Relaxed structures from a DFT study of CCCHCHC(C)CC adsorbed on Ru(10-15)

They can include metastable forms and reference structures, such as a clean host or a free molecule. Learned potentials proposed many of the starting structures, and made any amorphous part.

A slab (C8H2Ru80), relaxed in rev-vdW-DF2 with the first 40 atoms held:
90
Lattice="12.5651 0 0 -1.1695 10.7792 0 0 0 22.5" pbc="T T F"
Ru 6.883 0.747 6
Ru 6.591 3.442 6
Ru 6.299 6.136 6
Ru 6.006 8.831 6
Ru 0.308 0.034 6.134
Ru 0.016 2.728 6.134
Ru -0.276 5.423 6.134
Ru -0.569 8.118 6.134
Ru 4.544 1.856 6.804
Ru 4.252 4.551 6.804
Ru 3.96 7.246 6.804
Ru 3.667 9.941 6.804
Ru 10.535 1.143 6.937
Ru 10.242 3.838 6.937
Ru 9.95 6.533 6.937
Ru 9.657 9.227 6.937
Ru 2.498 0.271 7.607
Ru 2.205 2.966 7.607
Ru 1.913 5.661 7.607
Ru 1.621 8.355 7.607
Ru 8.196 2.252 7.741
Ru 7.903 4.947 7.741
Ru 7.611 7.642 7.741
Ru 7.318 10.337 7.741
Ru 0.159 1.381 8.411
Ru -0.134 4.075 8.411
Ru -0.426 6.77 8.411
Ru -0.718 9.465 8.411
Ru 6.149 0.667 8.544
Ru 5.857 3.362 8.544
Ru 5.564 6.057 8.544
Ru 5.272 8.752 8.544
Ru 10.385 2.49 9.214
Ru 10.092 5.185 9.214
Ru 9.8 7.88 9.214
Ru 9.508 10.574 9.214
Ru 3.81 1.777 9.348
Ru 3.518 4.471 9.348
Ru 3.225 7.166 9.348
Ru 2.933 9.861 9.348
Ru 8.327 0.907 10.008
Ru 8.028 3.587 10.002
Ru 7.756 6.307 10.008
Ru 7.455 8.989 10.007
Ru 1.764 0.195 10.118
Ru 1.479 2.878 10.112
Ru 1.185 5.577 10.127
Ru 0.895 8.282 10.124
Ru 5.988 2.002 10.789
Ru 5.71 4.678 10.81
Ru 5.402 7.424 10.799
Ru 5.123 10.103 10.804
Ru 11.711 3.999 10.928
Ru 11.408 6.703 10.939
Ru 11.12 9.377 10.944
Ru 11.989 1.306 10.963
Ru 3.634 3.132 11.638
Ru 3.33 5.818 11.64
Ru 3.045 8.512 11.636
Ru 3.931 0.417 11.653
Ru 8.779 10.522 11.724
Ru 9.644 2.387 11.752
Ru 9.357 5.109 11.755
Ru 9.047 7.801 11.831
Ru 1.65 1.548 12.335
Ru 1.34 4.186 12.328
Ru 1.041 6.942 12.331
Ru 0.729 9.647 12.342
Ru 7.518 0.824 12.485
Ru 6.887 6.199 12.49
Ru 7.244 3.511 12.598
Ru 6.638 8.892 12.622
Ru 11.864 2.686 13.117
Ru 11.6 5.349 13.107
Ru 11.052 10.743 13.112
Ru 5.3 1.943 13.228
Ru 4.944 4.617 13.246
Ru 4.628 7.325 13.243
Ru 11.285 8.021 13.158
Ru 4.399 10.041 13.246
C 10.072 3.739 13.384
C 9.919 6.449 13.421
C 9.547 9.434 13.435
C 8.811 4.316 13.742
C 8.407 8.702 13.701
C 8.752 5.782 14.01
C 7.608 6.482 14.546
C 7.593 7.948 14.585
H 6.99 5.946 15.274
H 7.178 8.435 15.474

A slab (C8H2Ru80), relaxed in rev-vdW-DF2 with the first 40 atoms held:
90
Lattice="12.5651 0 0 -1.1695 10.7792 0 0 0 22.5" pbc="T T F"
Ru 6.883 0.747 6
Ru 6.591 3.442 6
Ru 6.299 6.136 6
Ru 6.006 8.831 6
Ru 0.308 0.034 6.134
Ru 0.016 2.728 6.134
Ru -0.276 5.423 6.134
Ru -0.569 8.118 6.134
Ru 4.544 1.856 6.804
Ru 4.252 4.551 6.804
Ru 3.96 7.246 6.804
Ru 3.667 9.941 6.804
Ru 10.535 1.143 6.937
Ru 10.242 3.838 6.937
Ru 9.95 6.533 6.937
Ru 9.657 9.227 6.937
Ru 2.498 0.271 7.607
Ru 2.205 2.966 7.607
Ru 1.913 5.661 7.607
Ru 1.621 8.355 7.607
Ru 8.196 2.252 7.741
Ru 7.903 4.947 7.741
Ru 7.611 7.642 7.741
Ru 7.318 10.337 7.741
Ru 0.159 1.381 8.411
Ru -0.134 4.075 8.411
Ru -0.426 6.77 8.411
Ru -0.718 9.465 8.411
Ru 6.149 0.667 8.544
Ru 5.857 3.362 8.544
Ru 5.564 6.057 8.544
Ru 5.272 8.752 8.544
Ru 10.385 2.49 9.214
Ru 10.092 5.185 9.214
Ru 9.8 7.88 9.214
Ru 9.508 10.574 9.214
Ru 3.81 1.777 9.348
Ru 3.518 4.471 9.348
Ru 3.225 7.166 9.348
Ru 2.933 9.861 9.348
Ru 8.333 0.89 10.012
Ru 8.032 3.6 10.001
Ru 7.742 6.281 10.009
Ru 7.452 8.994 10.01
Ru 1.772 0.201 10.124
Ru 1.468 2.886 10.121
Ru 1.187 5.584 10.126
Ru 0.885 8.279 10.121
Ru 6.009 2.018 10.808
Ru 5.715 4.704 10.808
Ru 5.418 7.406 10.807
Ru 5.109 10.097 10.798
Ru 11.434 6.68 10.941
Ru 11.102 9.383 10.936
Ru 11.981 1.314 10.965
Ru 11.676 4.002 10.961
Ru 3.923 0.425 11.639
Ru 3.636 3.126 11.635
Ru 3.35 5.803 11.629
Ru 3.038 8.515 11.638
Ru 9.645 2.348 11.701
Ru 9.049 7.844 11.694
Ru 9.362 5.122 11.782
Ru 8.721 10.473 11.849
Ru 1.66 1.555 12.33
Ru 1.277 4.236 12.347
Ru 1.063 6.924 12.334
Ru 0.707 9.651 12.335
Ru 7.506 0.782 12.489
Ru 6.611 8.927 12.492
Ru 7.244 3.485 12.621
Ru 6.899 6.22 12.603
Ru 11.349 8.079 13.124
Ru 11.012 10.773 13.118
Ru 5.289 1.934 13.24
Ru 11.867 2.666 13.15
C 9.172 3.597 13.226
Ru 5.008 4.624 13.244
Ru 11.694 5.326 13.21
C 8.792 6.487 13.193
Ru 4.686 7.327 13.236
Ru 4.392 10.021 13.236
C 9.482 9.429 13.501
C 10.306 3.787 14.038
C 9.617 6.944 14.309
C 9.767 8.395 14.344
C 10.698 4.708 15.081
C 10.45 6.113 15.141
H 11.344 4.323 15.874
H 10.965 6.646 15.946

A slab (C8H2Ru80), relaxed in rev-vdW-DF2 with the first 40 atoms held:
90
Lattice="12.5651 0 0 -1.1695 10.7792 0 0 0 22.5" pbc="T T F"
Ru 6.883 0.747 6
Ru 6.591 3.442 6
Ru 6.299 6.136 6
Ru 6.006 8.831 6
Ru 0.308 0.034 6.134
Ru 0.016 2.728 6.134
Ru -0.276 5.423 6.134
Ru -0.569 8.118 6.134
Ru 4.544 1.856 6.804
Ru 4.252 4.551 6.804
Ru 3.96 7.246 6.804
Ru 3.667 9.941 6.804
Ru 10.535 1.143 6.937
Ru 10.242 3.838 6.937
Ru 9.95 6.533 6.937
Ru 9.657 9.227 6.937
Ru 2.498 0.271 7.607
Ru 2.205 2.966 7.607
Ru 1.913 5.661 7.607
Ru 1.621 8.355 7.607
Ru 8.196 2.252 7.741
Ru 7.903 4.947 7.741
Ru 7.611 7.642 7.741
Ru 7.318 10.337 7.741
Ru 0.159 1.381 8.411
Ru -0.134 4.075 8.411
Ru -0.426 6.77 8.411
Ru -0.718 9.465 8.411
Ru 6.149 0.667 8.544
Ru 5.857 3.362 8.544
Ru 5.564 6.057 8.544
Ru 5.272 8.752 8.544
Ru 10.385 2.49 9.214
Ru 10.092 5.185 9.214
Ru 9.8 7.88 9.214
Ru 9.508 10.574 9.214
Ru 3.81 1.777 9.348
Ru 3.518 4.471 9.348
Ru 3.225 7.166 9.348
Ru 2.933 9.861 9.348
Ru 8.324 0.898 9.992
Ru 8.041 3.592 10.004
Ru 7.763 6.301 10.018
Ru 7.458 8.978 10.014
Ru 1.762 0.187 10.119
Ru 1.482 2.887 10.13
Ru 1.181 5.584 10.127
Ru 0.895 8.284 10.108
Ru 5.996 1.981 10.795
Ru 5.686 4.724 10.784
Ru 5.414 7.394 10.816
Ru 5.146 10.103 10.809
Ru 11.713 3.979 10.922
Ru 11.397 6.702 10.944
Ru 11.986 1.32 10.96
Ru 11.099 9.393 10.96
Ru 3.626 3.125 11.648
Ru 3.317 5.814 11.638
Ru 3.057 8.509 11.649
Ru 3.916 0.432 11.655
Ru 9.659 2.462 11.749
Ru 9.366 5.108 11.723
Ru 9.046 7.802 11.747
Ru 8.784 10.431 11.71
Ru 1.603 1.535 12.337
Ru 1.298 4.231 12.348
Ru 1.035 6.972 12.321
Ru 0.735 9.594 12.337
Ru 7.232 3.516 12.46
Ru 7 6.217 12.528
Ru 6.656 8.855 12.487
Ru 7.55 0.805 12.603
Ru 12.176 0.004 13.145
Ru 11.585 5.371 13.096
Ru 11.335 8.028 13.095
C 9.489 0.946 13.192
Ru 5.281 1.896 13.234
Ru 11.847 2.673 13.228
Ru 4.678 7.362 13.243
Ru 4.438 10.025 13.232
C 10.111 3.943 13.335
Ru 4.971 4.639 13.261
C 10.623 1.07 14.052
C 6.758 4.795 14.205
C 7.951 4.288 14.381
C 9.259 3.755 14.536
C 10.841 2.015 15.134
C 9.738 2.911 15.507
H 11.549 1.722 15.915
H 9.25 2.811 16.482
